Relaxed surfaces of LiCu15Pt8 (Fmmm)

Miller indices refer to the conventional cell with roughly a = 7.5 Å, b = 7.3 Å, c = 22.4 Å. A slab's termination, or an adsorbate's site, needn't be the most stable one. Unless it was free, the lattice is the bulk crystal's, which may come from another functional.

A (113) slab (30 Cu, 2 Li and 16 Pt atoms), relaxed in RPBE with the first 24 atoms held:
48
Lattice="5.3492 0 0 -2.5062 13.9556 0 0 0 20.8837" pbc="T T F"
Li 2.842 13.954 5.694
Cu 0.059 4.661 5.945
Cu 2.693 4.674 5.933
Cu 4.072 6.989 5.924
Cu 0.051 9.24 5.88
Cu 2.767 9.26 5.889
Pt -1.203 11.545 5.907
Cu 1.441 11.577 5.895
Pt 0.167 13.945 5.93
Cu 1.347 2.407 5.96
Pt 4.007 2.395 5.988
Pt 1.392 6.973 5.957
Pt 1.417 10.024 8.041
Cu 3.984 0.844 8.132
Pt 1.314 0.857 8.148
Cu 0 3.136 8.109
Cu 2.675 3.146 8.116
Cu 1.365 5.441 8.094
Pt 4.04 5.441 8.094
Cu 0.056 7.735 8.072
Cu 2.731 7.746 8.079
Cu -1.254 10.037 8.056
Cu 0.112 12.418 8.094
Pt 2.787 12.418 8.094
Cu 2.712 6.2 10.25
Pt -1.263 8.486 10.215
Cu 1.407 8.506 10.237
Cu -0.008 1.597 10.283
Cu 2.653 1.607 10.297
Pt 1.343 3.905 10.265
Cu 4.017 3.913 10.27
Cu 0.022 6.193 10.26
Pt 0.117 10.874 10.264
Li 2.782 10.868 10.281
Cu -1.203 13.262 10.312
Pt 1.476 13.268 10.32
Cu 1.323 2.346 12.437
Pt 4.008 2.358 12.402
Cu -0.016 4.68 12.421
Cu 2.701 4.684 12.421
Pt 1.367 6.959 12.383
Cu 4.053 6.969 12.437
Cu -0.007 0.058 12.455
Cu 2.625 0.067 12.469
Cu 0.076 9.324 12.451
Pt 2.736 9.338 12.46
Pt -1.243 11.708 12.456
Cu 1.439 11.667 12.487

A (113) slab with H added as an adsorbate (30 Cu, 1 H, 2 Li and 16 Pt atoms), relaxed in RPBE with the first 24 atoms held:
49
Lattice="5.3492 0 0 -2.5062 13.9556 0 0 0 20.8837" pbc="T T F"
Cu 2.574 0.072 5.905
Cu 5.291 0.061 5.918
Cu 1.277 2.348 5.929
Cu 2.661 4.688 5.948
Cu 4.012 6.967 5.938
Cu 0.031 9.327 5.921
Pt 2.688 9.343 5.917
Pt -1.296 11.713 5.911
Cu 1.388 11.672 5.888
Pt 3.961 2.363 5.959
Cu -0.057 4.684 5.955
Pt 1.325 6.962 5.993
Cu -0.056 1.609 8.079
Cu 2.618 1.618 8.073
Pt 1.309 3.904 8.102
Cu 3.984 3.904 8.102
Cu 0 6.189 8.13
Cu 2.675 6.198 8.124
Pt -1.305 8.482 8.148
Cu 1.366 8.501 8.141
Pt 0.056 10.881 8.102
Li 2.731 10.881 8.102
Cu -1.254 13.262 8.062
Pt 1.417 13.281 8.056
Cu 2.641 3.146 10.241
Cu 3.954 0.841 10.25
Pt 1.27 0.862 10.254
Cu -0.014 3.147 10.267
Cu 1.334 5.432 10.277
Pt 4.004 5.448 10.275
Cu 0.011 7.754 10.292
Cu 2.695 7.762 10.293
Cu -1.307 10.032 10.308
Pt 1.361 10.054 10.336
Cu 0.064 12.44 10.268
Pt 2.737 12.45 10.302
Cu 1.323 2.415 12.41
Pt 3.981 2.424 12.368
Cu 0.027 4.674 12.432
Cu 2.658 4.688 12.435
Pt 1.347 6.984 12.404
Cu 4.028 6.997 12.446
Pt -1.249 11.519 12.442
Cu 0.007 9.234 12.493
Cu 2.713 9.268 12.483
Cu 1.405 11.581 12.517
Pt 0.171 13.946 12.476
Li 5.327 0.001 12.761
H 0.995 13.081 13.625

A (113) slab with H added as an adsorbate (30 Cu, 1 H, 2 Li and 16 Pt atoms), relaxed in RPBE with the first 24 atoms held:
49
Lattice="5.3492 0 0 -2.5062 13.9556 0 0 0 20.8837" pbc="T T F"
Cu 2.574 0.072 5.905
Cu 5.291 0.061 5.918
Cu 1.277 2.348 5.929
Cu 2.661 4.688 5.948
Cu 4.012 6.967 5.938
Cu 0.031 9.327 5.921
Pt 2.688 9.343 5.917
Pt -1.296 11.713 5.911
Cu 1.388 11.672 5.888
Pt 3.961 2.363 5.959
Cu -0.057 4.684 5.955
Pt 1.325 6.962 5.993
Cu -0.056 1.609 8.079
Cu 2.618 1.618 8.073
Pt 1.309 3.904 8.102
Cu 3.984 3.904 8.102
Cu 0 6.189 8.13
Cu 2.675 6.198 8.124
Pt -1.305 8.482 8.148
Cu 1.366 8.501 8.141
Pt 0.056 10.881 8.102
Li 2.731 10.881 8.102
Cu -1.254 13.262 8.062
Pt 1.417 13.281 8.056
Pt 1.249 0.866 10.235
Cu 2.643 3.152 10.244
Cu 3.928 0.848 10.27
Cu -0.015 3.154 10.271
Cu 1.337 5.438 10.274
Pt 4.005 5.442 10.277
Cu 0.008 7.752 10.287
Cu 2.702 7.759 10.292
Cu -1.302 10.041 10.312
Pt 1.367 10.037 10.318
Cu 0.056 12.435 10.275
Pt 2.722 12.456 10.309
Cu 1.337 2.433 12.406
Pt 4.008 2.446 12.424
Cu 0.032 4.687 12.423
Cu 2.66 4.706 12.43
Pt 1.344 6.998 12.401
Cu 4.026 7.01 12.443
Cu 0.005 9.253 12.492
Cu 2.721 9.273 12.483
Pt -1.243 11.558 12.451
Cu 1.401 11.561 12.483
Pt 0.136 13.912 12.504
Li 5.318 0.014 12.738
H 3.575 1.073 13.467

A (113) slab with H added as an adsorbate (30 Cu, 1 H, 2 Li and 16 Pt atoms), relaxed in RPBE with the first 24 atoms held:
49
Lattice="5.3492 0 0 -2.5062 13.9556 0 0 0 20.8837" pbc="T T F"
Li 2.842 13.954 5.694
Cu 0.059 4.661 5.945
Cu 2.693 4.674 5.933
Cu 4.072 6.989 5.924
Cu 0.051 9.24 5.88
Cu 2.767 9.26 5.889
Pt -1.203 11.545 5.907
Cu 1.441 11.577 5.895
Pt 0.167 13.945 5.93
Cu 1.347 2.407 5.96
Pt 4.007 2.395 5.988
Pt 1.392 6.973 5.957
Pt 1.417 10.024 8.041
Cu 3.984 0.844 8.132
Pt 1.314 0.857 8.148
Cu 0 3.136 8.109
Cu 2.675 3.146 8.116
Cu 1.365 5.441 8.094
Pt 4.04 5.441 8.094
Cu 0.056 7.735 8.072
Cu 2.731 7.746 8.079
Cu -1.254 10.037 8.056
Cu 0.112 12.418 8.094
Pt 2.787 12.418 8.094
Cu 2.712 6.192 10.245
Pt -1.27 8.477 10.221
Cu 1.402 8.497 10.238
Cu -0.006 1.59 10.283
Cu 2.657 1.602 10.294
Pt 1.343 3.893 10.266
Cu 4.017 3.905 10.268
Cu 0.018 6.18 10.256
Pt 0.127 10.865 10.275
Li 2.797 10.853 10.313
Cu -1.196 13.256 10.309
Pt 1.477 13.256 10.318
Cu -0.004 0.075 12.449
Cu 1.324 2.342 12.441
Pt 4.006 2.35 12.4
Cu -0.02 4.663 12.421
Cu 2.698 4.666 12.42
Pt 1.364 6.929 12.367
Cu 4.048 6.946 12.432
Cu 0.042 9.293 12.445
Cu 2.63 0.066 12.457
Pt 2.687 9.288 12.526
Pt -1.224 11.743 12.502
Cu 1.432 11.677 12.499
H 2.968 10.753 13.456

A (113) slab with H added as an adsorbate (30 Cu, 1 H, 2 Li and 16 Pt atoms), relaxed in RPBE with the first 24 atoms held:
49
Lattice="5.3492 0 0 -2.5062 13.9556 0 0 0 20.8837" pbc="T T F"
Cu 2.574 0.072 5.905
Cu 5.291 0.061 5.918
Cu 1.277 2.348 5.929
Cu 2.661 4.688 5.948
Cu 4.012 6.967 5.938
Cu 0.031 9.327 5.921
Pt 2.688 9.343 5.917
Pt -1.296 11.713 5.911
Cu 1.388 11.672 5.888
Pt 3.961 2.363 5.959
Cu -0.057 4.684 5.955
Pt 1.325 6.962 5.993
Cu -0.056 1.609 8.079
Cu 2.618 1.618 8.073
Pt 1.309 3.904 8.102
Cu 3.984 3.904 8.102
Cu 0 6.189 8.13
Cu 2.675 6.198 8.124
Pt -1.305 8.482 8.148
Cu 1.366 8.501 8.141
Pt 0.056 10.881 8.102
Li 2.731 10.881 8.102
Cu -1.254 13.262 8.062
Pt 1.417 13.281 8.056
Pt 1.266 0.872 10.227
Cu 3.942 0.854 10.255
Cu -0.037 3.144 10.265
Cu 2.626 3.151 10.274
Cu 1.327 5.434 10.277
Pt 3.998 5.442 10.273
Cu 0.007 7.753 10.287
Cu 2.699 7.763 10.29
Cu -1.302 10.043 10.316
Pt 1.368 10.04 10.319
Cu 0.061 12.433 10.27
Pt 2.728 12.455 10.304
Cu 1.354 2.415 12.445
Cu 0.023 4.703 12.424
Cu 2.655 4.704 12.422
Pt 1.342 7.005 12.399
Cu 4.024 7.015 12.437
Pt 0.138 13.94 12.436
Pt 3.996 2.413 12.454
Cu 0.004 9.262 12.492
Cu 2.715 9.283 12.486
Pt -1.252 11.561 12.458
Cu 1.391 11.583 12.476
Li 5.321 0.039 12.738
H -0.086 2.164 13.513

A (113) slab with OH added as an adsorbate (30 Cu, 1 H, 2 Li, 1 O and 16 Pt atoms), relaxed in RPBE with the first 24 atoms held:
50
Lattice="5.3492 0 0 -2.5062 13.9556 0 0 0 20.8837" pbc="T T F"
Cu 2.574 0.072 5.905
Cu 5.291 0.061 5.918
Cu 1.277 2.348 5.929
Cu 2.661 4.688 5.948
Cu 4.012 6.967 5.938
Cu 0.031 9.327 5.921
Pt 2.688 9.343 5.917
Pt -1.296 11.713 5.911
Cu 1.388 11.672 5.888
Pt 3.961 2.363 5.959
Cu -0.057 4.684 5.955
Pt 1.325 6.962 5.993
Cu -0.056 1.609 8.079
Cu 2.618 1.618 8.073
Pt 1.309 3.904 8.102
Cu 3.984 3.904 8.102
Cu 0 6.189 8.13
Cu 2.675 6.198 8.124
Pt -1.305 8.482 8.148
Cu 1.366 8.501 8.141
Pt 0.056 10.881 8.102
Li 2.731 10.881 8.102
Cu -1.254 13.262 8.062
Pt 1.417 13.281 8.056
Cu 2.636 3.147 10.229
Cu 3.954 0.842 10.252
Pt 1.262 0.851 10.268
Cu -0.015 3.146 10.256
Cu 1.333 5.432 10.275
Pt 4.002 5.445 10.274
Cu 0.018 7.748 10.288
Cu 2.694 7.758 10.288
Cu -1.3 10.018 10.29
Pt 1.366 10.063 10.35
Cu 0.075 12.451 10.264
Pt 2.737 12.453 10.309
Pt 2.555 0.071 12.446
Cu 1.302 2.448 12.406
Pt 3.969 2.454 12.355
Cu 0.025 4.684 12.43
Cu 2.651 4.694 12.438
Pt 1.357 6.977 12.405
Cu 4.036 6.983 12.445
Pt -1.205 11.497 12.395
Cu 0.016 9.207 12.484
Cu 2.75 9.236 12.475
Cu 1.445 11.503 12.542
Li 5.296 0.012 13.01
O 1.415 13.056 13.91
H 0.932 12.859 14.726

A (113) slab with OH added as an adsorbate (30 Cu, 1 H, 2 Li, 1 O and 16 Pt atoms), relaxed in RPBE with the first 24 atoms held:
50
Lattice="5.3492 0 0 -2.5062 13.9556 0 0 0 20.8837" pbc="T T F"
Li 2.842 13.954 5.694
Cu 0.059 4.661 5.945
Cu 2.693 4.674 5.933
Cu 4.072 6.989 5.924
Cu 0.051 9.24 5.88
Cu 2.767 9.26 5.889
Pt -1.203 11.545 5.907
Cu 1.441 11.577 5.895
Pt 0.167 13.945 5.93
Cu 1.347 2.407 5.96
Pt 4.007 2.395 5.988
Pt 1.392 6.973 5.957
Pt 1.417 10.024 8.041
Cu 3.984 0.844 8.132
Pt 1.314 0.857 8.148
Cu 0 3.136 8.109
Cu 2.675 3.146 8.116
Cu 1.365 5.441 8.094
Pt 4.04 5.441 8.094
Cu 0.056 7.735 8.072
Cu 2.731 7.746 8.079
Cu -1.254 10.037 8.056
Cu 0.112 12.418 8.094
Pt 2.787 12.418 8.094
Cu 4.022 3.917 10.243
Cu 2.712 6.196 10.244
Pt -1.26 8.475 10.211
Cu 1.407 8.494 10.229
Pt 0.112 10.865 10.246
Cu 0.005 1.579 10.291
Cu 2.645 1.583 10.303
Pt 1.346 3.883 10.287
Cu 0.03 6.185 10.254
Li 2.776 10.85 10.265
Cu -1.193 13.25 10.32
Pt 1.487 13.261 10.365
Pt 4.012 2.409 12.339
Cu -0.024 4.709 12.414
Cu 2.726 4.716 12.413
Pt 1.372 6.941 12.381
Cu 4.061 6.962 12.439
Cu 0.08 9.282 12.442
Pt -1.244 11.616 12.428
Cu 1.337 2.481 12.5
Pt 2.732 9.289 12.455
Cu 1.434 11.585 12.478
Cu 0.192 13.943 12.507
Cu 2.754 13.923 12.507
O 1.298 0.833 13.727
H 1.292 0.809 14.697
